Relaxed structures from a DFT study of one Ti atom on free-standing pristine monolayer 1T-TiS2

They can include metastable forms and reference structures, such as a clean host or a free molecule. Learned potentials proposed many of the starting structures, and made any amorphous part.

A slab (S32Ti17, net moment 1 μB), relaxed in r2SCAN+rVV10:
49
Lattice="13.645 0 0 -6.8225 11.8169 0 0 0 17" pbc="T T F"
S 0.857 2.46 6.628
S 4.278 2.466 6.594
S 7.664 2.469 6.597
S 11.082 2.463 6.624
S -0.851 5.418 6.615
S 2.562 5.414 6.611
S 5.973 5.402 6.594
S 9.381 5.417 6.612
S -2.557 8.369 6.619
S 0.852 8.368 6.615
S 4.267 8.368 6.628
S 7.677 8.37 6.629
S -4.263 11.323 6.629
S -0.853 11.324 6.612
S 2.555 11.328 6.623
S 5.974 11.322 6.698
Ti 2.647 1.525 7.99
Ti 5.977 1.468 8.048
Ti 9.3 1.524 7.996
Ti -0.861 1.553 7.994
Ti 4.258 4.435 8.049
Ti 7.686 4.429 8.048
Ti -2.57 4.453 8.02
Ti 0.855 4.451 8.016
Ti 5.972 7.285 7.99
Ti -4.257 7.375 8.024
Ti -0.857 7.388 8.024
Ti 2.542 7.374 8.016
Ti -5.924 10.314 8.011
Ti -2.545 10.339 8.024
Ti 0.828 10.338 8.02
Ti 4.194 10.31 7.994
S 4.269 0.499 9.442
S 7.658 0.497 9.446
S 5.967 3.448 9.442
S -0.856 3.46 9.446
S 2.566 3.458 9.437
S 9.368 3.459 9.446
S -2.564 6.404 9.443
S 0.85 6.402 9.438
S 4.258 6.388 9.437
S 7.672 6.393 9.442
S -0.859 9.358 9.443
S 2.545 9.351 9.446
S 0.938 0.547 9.517
S 10.998 0.544 9.521
S 5.965 9.254 9.517
S -4.259 9.352 9.452
Ti 5.966 11.327 10.406

A slab (S32Ti17, net moment 3 μB), relaxed in r2SCAN+rVV10:
49
Lattice="13.645 0 0 -6.8225 11.8169 0 0 0 17" pbc="T T F"
S 11.048 2.474 6.547
S 2.529 11.352 6.547
S 0.851 2.454 6.606
S 4.3 2.478 6.555
S 7.674 2.462 6.59
S -0.857 5.413 6.57
S 2.563 5.414 6.575
S 5.974 5.376 6.555
S 9.373 5.38 6.553
S 7.675 8.348 6.57
S -2.562 8.372 6.598
S 0.853 8.376 6.57
S 4.27 8.376 6.606
S -4.245 11.336 6.57
S -0.826 11.35 6.552
S 5.943 11.34 6.562
Ti 2.665 1.528 7.899
Ti 12.679 1.532 7.909
Ti 5.98 7.267 7.899
Ti 9.376 7.267 7.915
Ti 7.664 10.347 7.903
Ti -2.459 10.404 7.915
Ti 4.16 10.413 7.909
Ti 6.013 1.494 8.037
Ti 9.343 1.499 8.027
Ti -2.541 4.442 8.012
Ti 0.845 4.442 7.973
Ti 4.238 4.445 8.021
Ti 7.682 4.385 8.036
Ti -0.855 7.387 7.974
Ti 2.549 7.389 7.973
Ti 0.851 10.318 8.011
S 4.267 0.497 9.383
S 7.671 0.492 9.436
S 11.076 0.498 9.386
S -0.862 3.443 9.393
S 2.561 3.438 9.392
S 5.965 3.449 9.43
S 9.379 3.45 9.437
S -2.57 6.403 9.395
S 0.849 6.403 9.392
S 4.272 6.403 9.391
S 7.672 6.396 9.383
S -0.861 9.364 9.395
S 2.557 9.365 9.392
S 0.846 0.556 9.467
S -4.21 9.324 9.469
S 5.911 9.328 9.468
Ti -5.97 10.34 10.453

A slab (S32Ti17, net moment 3 μB), relaxed in r2SCAN+rVV10:
49
Lattice="13.645 0 0 -6.8225 11.8169 0 0 0 17" pbc="T T F"
S 11.022 2.47 6.547
S -0.926 5.407 6.547
S 0.791 2.458 6.561
S 4.248 2.453 6.57
S 7.668 2.467 6.553
S 2.522 5.388 6.606
S 5.971 5.411 6.556
S 9.345 5.396 6.591
S -2.601 8.313 6.553
S 0.814 8.347 6.57
S 4.234 8.348 6.575
S 7.645 8.31 6.556
S -4.299 11.282 6.57
S -0.891 11.307 6.598
S 2.524 11.31 6.57
S 5.941 11.309 6.605
Ti 2.511 1.464 7.902
Ti 6.034 1.521 7.915
Ti 12.654 1.529 7.908
Ti 0.704 4.465 7.909
Ti 4.336 4.462 7.9
Ti -2.599 10.201 7.914
Ti 7.651 10.202 7.899
Ti 9.345 1.435 8.011
Ti 7.684 4.428 8.037
Ti 11.014 4.432 8.027
Ti 9.353 7.319 8.037
Ti -0.869 7.376 8.012
Ti 2.516 7.374 7.973
Ti 5.91 7.38 8.021
Ti 0.816 10.321 7.974
Ti 4.218 10.323 7.973
S 7.633 0.48 9.395
S 11.051 0.482 9.392
S -0.898 3.432 9.386
S 5.938 3.431 9.384
S 9.343 3.425 9.437
S -2.595 6.384 9.437
S 0.81 6.377 9.392
S 4.231 6.372 9.392
S 7.636 6.383 9.431
S -4.302 9.33 9.383
S -0.899 9.337 9.395
S 2.52 9.337 9.392
S 5.944 9.337 9.392
S 0.76 0.446 9.466
S 4.283 0.441 9.469
S 2.517 3.49 9.467
Ti 2.524 1.456 10.453

A slab (S32Ti17, net moment 2 μB), relaxed in r2SCAN+rVV10:
49
Lattice="13.645 0 0 -6.8225 11.8169 0 0 0 17" pbc="T T F"
S 4.28 2.471 6.934
S 7.652 2.475 6.934
S 2.569 5.411 6.928
S 5.971 5.398 6.935
S 9.372 5.412 6.937
S -0.856 11.333 6.936
S 0.88 2.469 7.008
S 11.06 2.462 7.017
S -0.855 5.428 6.957
S 4.274 8.347 7.013
S 7.666 8.347 7.016
S -2.555 8.367 6.959
S 0.841 8.368 6.957
S -4.249 11.344 7.015
S 2.541 11.347 7.014
S 5.966 11.326 7.667
Ti -0.858 7.387 8.342
Ti 5.969 1.481 8.385
Ti 2.704 1.553 8.399
Ti 9.231 1.562 8.398
Ti -0.844 1.849 8.382
Ti 4.263 4.43 8.382
Ti 7.674 4.431 8.385
Ti -2.594 4.515 8.379
Ti 0.884 4.526 8.372
Ti 5.976 7.219 8.399
Ti -4.208 7.317 8.385
Ti 2.497 7.319 8.372
Ti -5.655 10.157 8.393
Ti 3.94 10.155 8.385
Ti -2.473 10.326 8.383
Ti 0.757 10.327 8.378
S 4.311 0.499 9.813
S 7.621 0.496 9.807
S 5.966 3.448 9.781
S 2.586 3.49 9.8
S 9.352 3.49 9.808
S -2.537 6.413 9.821
S 0.828 6.415 9.818
S 4.241 6.356 9.8
S 7.694 6.355 9.813
S -0.854 9.33 9.821
S -0.851 3.575 9.873
S -4.157 9.293 9.884
S 2.445 9.29 9.875
S 1.053 0.618 9.992
S 10.874 0.607 10.001
S 5.967 9.119 9.994
Ti 5.965 11.327 10.072

A slab (S32Ti17, net moment 3 μB), relaxed in r2SCAN+rVV10:
49
Lattice="13.645 0 0 -6.8225 11.8169 0 0 0 17" pbc="T T F"
S 5.928 10.967 6.477
S 4.227 7.776 6.555
S 7.727 8.143 6.783
S -4.206 11.413 6.907
S -2.531 8.385 6.972
S 0.836 8.412 6.994
S 4.292 2.407 7.145
S 2.543 5.223 7.058
S 6.009 5.185 7.063
S -0.755 11.395 7.094
S 9.448 5.277 7.184
S -0.883 5.407 7.218
S 2.723 11.581 7.331
S 7.808 2.429 7.352
S 0.699 2.542 7.382
S 11.297 2.359 7.67
Ti 4.018 9.681 7.684
Ti 7.652 10.194 7.919
Ti 5.96 7.207 8.25
Ti 2.478 7.205 8.351
Ti -4.271 7.406 8.364
Ti -0.867 7.464 8.42
Ti -2.596 10.362 8.367
Ti 11.938 0 8.501
Ti 2.563 1.499 8.48
Ti 0.844 10.319 8.518
Ti 6.004 1.457 8.633
Ti 4.276 4.355 8.578
Ti 7.68 4.415 8.633
Ti 0.931 4.614 8.647
Ti -2.552 4.612 8.748
Ti 9.4 1.625 9.08
Ti -0.611 2.139 9.315
S 5.756 9.458 9.329
S 2.709 9.277 9.617
S -4.4 9.391 9.647
S 0.682 0.237 9.669
S 4.291 6.411 9.78
S 7.604 6.542 9.814
S 4.162 0.424 9.906
S -2.602 6.633 9.935
S 0.865 6.595 9.94
S -0.884 9.411 9.854
S 2.57 3.408 10.004
S 5.939 3.435 10.027
S 7.612 0.405 10.092
S 9.326 3.677 10.215
S -0.82 4.043 10.443
S 11.122 0.853 10.523

A slab (S32Ti17, net moment 3 μB), relaxed in r2SCAN+rVV10:
49
Lattice="13.645 0 0 -6.8225 11.8169 0 0 0 17" pbc="T T F"
S 1.187 2.735 6.675
S 5.9 10.898 6.674
S -4.277 11.331 6.918
S 4.411 2.541 6.998
S 7.68 8.202 6.998
S -2.564 8.33 7.024
S 0.853 8.37 7.048
S -0.821 11.35 7.024
S 6.045 5.372 7.141
S 2.625 5.453 7.101
S 4.266 8.293 7.101
S 7.779 2.46 7.204
S 9.434 5.327 7.204
S -0.884 5.371 7.179
S 2.582 11.375 7.178
Ti -0.276 1.143 7.309
S 11.342 2.314 7.573
Ti 2.721 1.582 8.277
Ti 7.666 10.145 8.276
Ti -2.624 10.378 8.344
Ti 5.98 1.471 8.5
Ti 4.36 4.454 8.547
Ti 0.946 4.569 8.502
Ti 5.998 7.29 8.547
Ti -4.252 7.379 8.5
Ti 2.571 7.38 8.501
Ti -0.859 7.468 8.453
Ti 4.193 10.192 8.501
Ti 0.777 10.303 8.453
Ti 9.238 1.358 8.725
Ti 7.762 4.381 8.657
Ti -2.527 4.613 8.724
S 0.617 0.628 9.422
Ti 12.234 1.799 9.685
S 4.183 0.48 9.797
S 2.558 3.383 9.823
S -4.295 9.431 9.797
S 6.024 9.387 9.822
S 0.873 6.465 9.901
S 2.513 9.306 9.9
S -0.906 9.386 9.859
S 7.549 0.4 10.003
S 5.96 3.409 9.976
S 4.286 6.388 9.953
S 7.703 6.428 9.976
S -2.541 6.555 10.003
S 9.416 3.426 10.082
S 10.774 0.207 10.326
S -0.762 3.859 10.326

A slab (S32Ti17, net moment 3 μB), relaxed in r2SCAN+rVV10:
49
Lattice="13.645 0 0 -6.8225 11.8169 0 0 0 17" pbc="T T F"
S 7.646 2.49 6.547
S 9.342 5.428 6.547
S 0.872 2.473 6.569
S 4.291 2.487 6.553
S 11.059 2.478 6.561
S -0.854 5.408 6.605
S 2.595 5.432 6.555
S 5.969 5.416 6.59
S 4.268 8.331 6.556
S 7.667 8.334 6.553
S -2.563 8.367 6.57
S 0.857 8.368 6.574
S -4.268 11.327 6.598
S -0.852 11.33 6.57
S 2.564 11.33 6.605
S 5.969 11.302 6.569
Ti 2.658 1.542 7.914
Ti 9.277 1.549 7.909
Ti 12.78 1.484 7.901
Ti 0.96 4.481 7.899
Ti 10.973 4.485 7.909
Ti 4.274 10.222 7.899
Ti 7.67 10.222 7.914
Ti 5.969 1.456 8.012
Ti 4.308 4.449 8.037
Ti 7.638 4.453 8.027
Ti 5.977 7.339 8.037
Ti -4.246 7.397 8.012
Ti -0.861 7.394 7.973
Ti 2.533 7.4 8.02
Ti -2.561 10.341 7.974
Ti 0.842 10.342 7.973
S 4.256 0.501 9.395
S 7.674 0.502 9.392
S 5.966 3.446 9.437
S 2.561 3.452 9.383
S 9.37 3.453 9.386
S -2.567 6.397 9.392
S 0.855 6.393 9.391
S 4.26 6.403 9.43
S 7.674 6.405 9.437
S -4.275 9.358 9.395
S -0.857 9.357 9.392
S 2.567 9.357 9.391
S 5.966 9.35 9.383
S 0.906 0.461 9.469
S 11.028 0.466 9.466
S -0.859 3.51 9.466
Ti -0.853 1.477 10.453

A slab (S32Ti17, net moment 2 μB), relaxed in r2SCAN+rVV10:
49
Lattice="13.645 0 0 -6.8225 11.8169 0 0 0 17" pbc="T T F"
Ti 11.115 0.489 6.929
S 11.114 2.698 7.009
S 2.379 11.202 7.006
S 6.202 11.203 7.001
S 0.986 2.526 7.127
S 7.592 2.523 7.117
S 4.287 8.242 7.125
S 4.288 2.486 7.179
S 2.606 5.402 7.181
S 5.972 5.403 7.178
S -0.807 5.461 7.2
S 9.387 5.461 7.187
S 0.848 8.326 7.199
S 7.729 8.325 7.192
S -2.532 8.368 7.218
S -4.188 11.321 7.192
S -0.878 11.318 7.186
Ti 2.674 1.489 8.621
Ti 5.907 1.492 8.616
Ti -0.511 1.665 8.619
Ti 9.092 1.66 8.607
Ti 0.94 4.5 8.628
Ti 7.642 4.499 8.615
Ti -2.542 4.595 8.601
Ti 2.552 7.295 8.627
Ti 6.03 7.3 8.621
Ti -4.238 7.385 8.614
Ti -0.83 7.385 8.617
Ti 4.285 9.967 8.617
Ti -5.795 10.253 8.602
Ti -2.534 10.337 8.614
Ti 0.73 10.265 8.599
Ti 4.292 4.429 8.656
S 11.112 0.489 9.337
S 0.892 0.47 9.985
S 7.683 0.473 9.983
S 5.989 3.449 10.04
S -0.838 3.472 9.991
S 2.592 3.45 10.042
S 9.411 3.471 9.986
S 4.29 6.389 10.041
S 2.555 9.35 9.989
S 6.02 9.351 9.985
S 4.289 0.484 10.063
S -2.535 6.419 10.065
S 0.867 6.407 10.071
S 7.707 6.403 10.063
S -4.218 9.342 10.066
S -0.845 9.346 10.064

A slab (S32Ti17), relaxed in r2SCAN+rVV10:
49
Lattice="13.645 0 0 -6.8225 11.8169 0 0 0 17" pbc="T T F"
S 10.767 2.747 6.685
S 6.069 10.882 6.69
S 2.621 11.348 6.941
S 7.551 2.537 7.008
S 4.282 8.202 7.011
S 0.881 8.336 7.02
S -2.548 8.36 7.032
S -0.859 11.346 7.015
S 9.321 5.45 7.103
S 7.689 8.282 7.108
S 4.18 2.45 7.197
S 2.523 5.326 7.2
S -0.818 5.368 7.158
S 5.909 5.364 7.156
S -4.277 11.355 7.164
Ti 12.194 1.116 7.313
S 0.582 2.287 7.556
Ti 9.23 1.586 8.294
Ti 4.299 10.133 8.3
Ti 0.936 10.378 8.344
Ti -0.84 7.464 8.432
Ti -2.47 10.299 8.437
Ti 5.968 1.464 8.501
Ti 11.004 4.553 8.489
Ti 2.56 7.375 8.5
Ti 9.382 7.373 8.498
Ti 7.758 10.19 8.508
Ti 7.587 4.446 8.563
Ti 5.956 7.279 8.568
Ti 2.707 1.34 8.705
Ti 4.179 4.365 8.657
Ti 0.818 4.614 8.698
S 11.358 0.639 9.445
Ti -0.253 1.809 9.688
S 7.76 0.478 9.804
S 9.395 3.388 9.834
S -0.792 9.38 9.845
S 2.593 9.418 9.801
S 5.935 9.377 9.841
S -2.571 6.462 9.89
S -4.205 9.293 9.896
S 4.388 0.389 9.992
S 5.975 3.398 9.985
S 4.236 6.41 9.98
S 7.666 6.384 9.967
S 0.835 6.542 9.989
S 2.494 3.396 10.059
S 1.174 0.179 10.315
S -0.953 3.861 10.307
